Relaxed structures: P63mc PbI2(0001) [4H polytype] on C2/m MnPS3(001)

7 cells of PbI2(0001) on 4 of MnPS3(001), with [1-540] along [1-10]; the film is strained by −0.3% and −0.3% in the plane and +0.4% along its normal. The learned potential PET-MAD placed the film on the substrate, for up to three pairs of terminations. DFT then relaxed up to 6 Å on each side of the interface, with the rest of the substrate held and the rest of the film rigid, and the same atoms of each slab alone.

The interface (56 I, 24 Mn, 24 P, 28 Pb and 72 S atoms), relaxed in r2SCAN+rVV10:
204
Lattice="6.0274 -10.4383 0 12.0548 0 0 0 0 60.48" pbc="T T F"
S 6.046 -8.742 7.783
S 12.073 -8.742 7.783
S 9.059 -6.915 7.783
S 15.087 -6.915 7.783
S 6.121 -5.219 7.791
S 12.149 -5.219 7.791
S 3.032 -3.523 7.783
S 9.059 -3.523 7.783
S 6.046 -1.696 7.783
S 12.073 -1.696 7.783
S 3.108 0 7.791
S 9.135 0 7.791
P 8.082 -5.219 8.303
P 14.11 -5.219 8.303
P 5.069 0 8.303
P 11.096 0 8.303
Mn 8.08 -8.694 9.4
Mn 14.107 -8.694 9.4
Mn 5.066 -6.963 9.4
Mn 11.093 -6.963 9.4
Mn 5.066 -3.475 9.4
Mn 11.093 -3.475 9.4
Mn 2.052 -1.744 9.4
Mn 8.08 -1.744 9.4
P 8.077 -5.219 10.498
P 14.104 -5.219 10.498
P 5.063 0 10.498
P 11.091 0 10.498
S 10.114 -8.742 11.017
S 16.141 -8.742 11.017
S 7.1 -6.915 11.017
S 13.128 -6.915 11.017
S 4.011 -5.219 11.009
S 10.038 -5.219 11.009
S 7.1 -3.523 11.017
S 13.127 -3.523 11.017
S 4.086 -1.696 11.017
S 10.114 -1.696 11.017
S 0.997 0 11.009
S 7.024 0 11.009
S 8.033 -8.742 14.28
S 14.061 -8.742 14.28
S 5.019 -6.915 14.28
S 11.047 -6.915 14.28
S 8.109 -5.219 14.288
S 14.136 -5.219 14.288
S 5.019 -3.523 14.28
S 11.047 -3.523 14.28
S 2.006 -1.696 14.28
S 8.033 -1.696 14.28
S 5.095 0 14.288
S 11.123 0 14.288
P 4.043 -5.219 14.8
P 10.07 -5.219 14.8
P 1.029 0 14.8
P 7.056 0 14.8
Mn 10.067 -8.694 15.897
Mn 16.095 -8.694 15.897
Mn 7.054 -6.963 15.897
Mn 13.081 -6.963 15.897
Mn 7.054 -3.475 15.897
Mn 13.081 -3.475 15.897
Mn 4.04 -1.744 15.897
Mn 10.067 -1.744 15.897
P 4.037 -5.219 16.994
P 10.065 -5.219 16.994
P 1.023 0 16.994
P 7.051 0 16.994
S 6.074 -8.742 17.514
S 12.101 -8.742 17.514
S 9.088 -6.915 17.514
S 15.115 -6.915 17.514
S 5.998 -5.219 17.506
S 12.026 -5.219 17.506
S 3.06 -3.523 17.514
S 9.088 -3.523 17.514
S 6.074 -1.696 17.514
S 12.101 -1.696 17.514
S 2.985 0 17.506
S 9.012 0 17.506
S 7.017 -3.524 20.748
S 7.071 -10.433 20.781
S 13.113 -10.431 20.777
S 10.021 -8.735 20.776
S 16.058 -8.736 20.782
S 7.02 -6.928 20.772
S 13.039 -6.918 20.775
S 4.065 -5.225 20.771
S 10.094 -5.226 20.793
S 13.035 -3.522 20.773
S 3.991 -1.694 20.758
S 10.025 -1.695 20.77
P 9.039 -10.437 21.293
P 15.076 -10.435 21.3
P 6.036 -5.223 21.278
P 12.06 -5.22 21.306
Mn 6.031 -8.696 22.408
Mn 12.054 -8.692 22.396
Mn 9.042 -6.965 22.408
Mn 15.071 -6.963 22.397
Mn 3.014 -3.478 22.375
Mn 9.043 -3.469 22.385
Mn 6.029 -1.744 22.361
Mn 12.052 -1.743 22.397
P 6.032 -5.211 23.475
P 12.062 -5.218 23.507
P 3.016 -0.005 23.491
P 9.039 -0.002 23.502
S 8.063 -8.747 24.031
S 14.084 -8.74 24.02
S 5.057 -6.906 24.015
S 11.079 -6.92 24.034
S 7.991 -5.199 23.997
S 14.033 -5.219 24.008
S 5.049 -3.509 23.967
S 11.076 -3.517 24.023
S 2.038 -1.71 23.997
S 8.043 -1.701 23.994
S 4.98 -0.014 23.992
S 11.001 -0.004 24.032
I 11.719 -9.488 27.605
I 16.009 -8.02 27.596
I 8.276 -6.543 27.599
I 12.566 -5.031 27.615
I 4.812 -3.533 27.646
I 9.152 -2.056 27.61
I 1.362 -0.543 27.612
Pb 9.125 -9.005 29.498
Pb 13.436 -7.521 29.495
Pb 5.688 -6.033 29.496
Pb 9.99 -4.539 29.499
Pb 2.23 -3.032 29.513
Pb 6.556 -1.54 29.5
Pb 10.845 -0.05 29.5
I 14.295 -9.994 31.399
I 6.547 -8.505 31.398
I 10.854 -7.023 31.388
I 15.161 -5.521 31.383
I 7.401 -4.029 31.38
I 11.697 -2.536 31.394
I 3.972 -1.054 31.388
I 11.709 -9.502 34.697
I 16.015 -8.011 34.697
I 8.265 -6.52 34.697
I 12.57 -5.029 34.697
I 4.821 -3.537 34.697
I 9.126 -2.046 34.697
I 1.377 -0.555 34.697
Pb 14.293 -9.999 36.584
Pb 6.543 -8.508 36.584
Pb 10.848 -7.017 36.584
Pb 15.153 -5.526 36.584
Pb 7.404 -4.035 36.584
Pb 11.709 -2.543 36.584
Pb 3.96 -1.052 36.584
I 9.126 -9.005 38.473
I 13.431 -7.514 38.473
I 5.682 -6.023 38.473
I 9.987 -4.532 38.473
I 2.238 -3.041 38.473
I 6.543 -1.549 38.473
I 10.848 -0.058 38.473
I 11.709 -9.502 41.783
I 16.015 -8.011 41.783
I 8.265 -6.52 41.783
I 12.57 -5.029 41.783
I 4.821 -3.537 41.783
I 9.126 -2.046 41.783
I 1.377 -0.555 41.783
Pb 9.126 -9.005 43.671
Pb 13.431 -7.514 43.671
Pb 5.682 -6.023 43.671
Pb 9.987 -4.532 43.671
Pb 2.238 -3.041 43.671
Pb 6.543 -1.549 43.671
Pb 10.848 -0.058 43.671
I 14.293 -9.999 45.56
I 6.543 -8.508 45.56
I 10.848 -7.017 45.56
I 15.153 -5.526 45.56
I 7.404 -4.035 45.56
I 11.709 -2.543 45.56
I 3.96 -1.052 45.56
I 11.709 -9.504 48.89
I 16.015 -8.012 48.89
I 8.265 -6.521 48.89
I 12.57 -5.03 48.89
I 4.821 -3.539 48.89
I 9.126 -2.048 48.89
I 1.377 -0.556 48.89
Pb 14.294 -10.001 50.776
Pb 6.545 -8.51 50.776
Pb 10.85 -7.019 50.776
Pb 15.155 -5.527 50.776
Pb 7.406 -4.036 50.776
Pb 11.711 -2.545 50.776
Pb 3.962 -1.054 50.776
I 9.128 -9.007 52.668
I 13.433 -7.515 52.668
I 5.684 -6.024 52.668
I 9.989 -4.533 52.668
I 2.24 -3.042 52.668
I 6.545 -1.551 52.668
I 10.85 -0.059 52.668

The strained slab of P63mc PbI2(0001) [4H polytype] alone (56 I and 28 Pb atoms), relaxed in r2SCAN+rVV10:
84
Lattice="6.0274 -10.4383 0 12.0548 0 0 0 0 38.4" pbc="T T F"
I 11.704 -9.506 6.657
I 16.013 -8.013 6.653
I 8.263 -6.524 6.654
I 12.569 -5.033 6.656
I 4.819 -3.543 6.653
I 9.127 -2.048 6.654
I 1.371 -0.557 6.653
Pb 9.123 -9.009 8.547
Pb 13.431 -7.517 8.547
Pb 5.68 -6.027 8.547
Pb 9.986 -4.534 8.547
Pb 2.237 -3.043 8.546
Pb 6.543 -1.554 8.547
Pb 10.848 -0.059 8.547
I 14.292 -10.001 10.436
I 6.539 -8.511 10.438
I 10.844 -7.019 10.435
I 15.151 -5.527 10.435
I 7.401 -4.038 10.434
I 11.706 -2.545 10.435
I 3.957 -1.052 10.434
I 11.704 -9.502 13.776
I 16.01 -8.01 13.776
I 8.26 -6.519 13.776
I 12.565 -5.028 13.776
I 4.816 -3.537 13.776
I 9.121 -2.046 13.776
I 1.372 -0.554 13.776
Pb 14.287 -9.999 15.664
Pb 6.538 -8.508 15.664
Pb 10.843 -7.016 15.664
Pb 15.149 -5.525 15.664
Pb 7.399 -4.034 15.664
Pb 11.704 -2.543 15.664
Pb 3.955 -1.052 15.664
I 9.121 -9.005 17.553
I 13.426 -7.513 17.553
I 5.677 -6.022 17.553
I 9.982 -4.531 17.553
I 2.233 -3.04 17.553
I 6.538 -1.549 17.553
I 10.843 -0.057 17.553
I 11.704 -9.502 20.863
I 16.01 -8.01 20.863
I 8.26 -6.519 20.863
I 12.565 -5.028 20.863
I 4.816 -3.537 20.863
I 9.121 -2.046 20.863
I 1.372 -0.554 20.863
Pb 9.121 -9.005 22.751
Pb 13.426 -7.513 22.751
Pb 5.677 -6.022 22.751
Pb 9.982 -4.531 22.751
Pb 2.233 -3.04 22.751
Pb 6.538 -1.549 22.751
Pb 10.843 -0.057 22.751
I 14.287 -9.999 24.64
I 6.538 -8.508 24.64
I 10.843 -7.016 24.64
I 15.149 -5.525 24.64
I 7.399 -4.034 24.64
I 11.704 -2.543 24.64
I 3.955 -1.052 24.64
I 11.704 -9.503 27.97
I 16.01 -8.012 27.97
I 8.26 -6.521 27.97
I 12.565 -5.029 27.97
I 4.816 -3.538 27.97
I 9.121 -2.047 27.97
I 1.372 -0.556 27.97
Pb 14.289 -10 29.855
Pb 6.54 -8.509 29.855
Pb 10.845 -7.018 29.855
Pb 15.15 -5.527 29.855
Pb 7.401 -4.035 29.855
Pb 11.706 -2.544 29.855
Pb 3.957 -1.053 29.855
I 9.123 -9.006 31.747
I 13.428 -7.515 31.747
I 5.679 -6.024 31.747
I 9.984 -4.532 31.747
I 2.235 -3.041 31.747
I 6.54 -1.55 31.747
I 10.845 -0.059 31.747
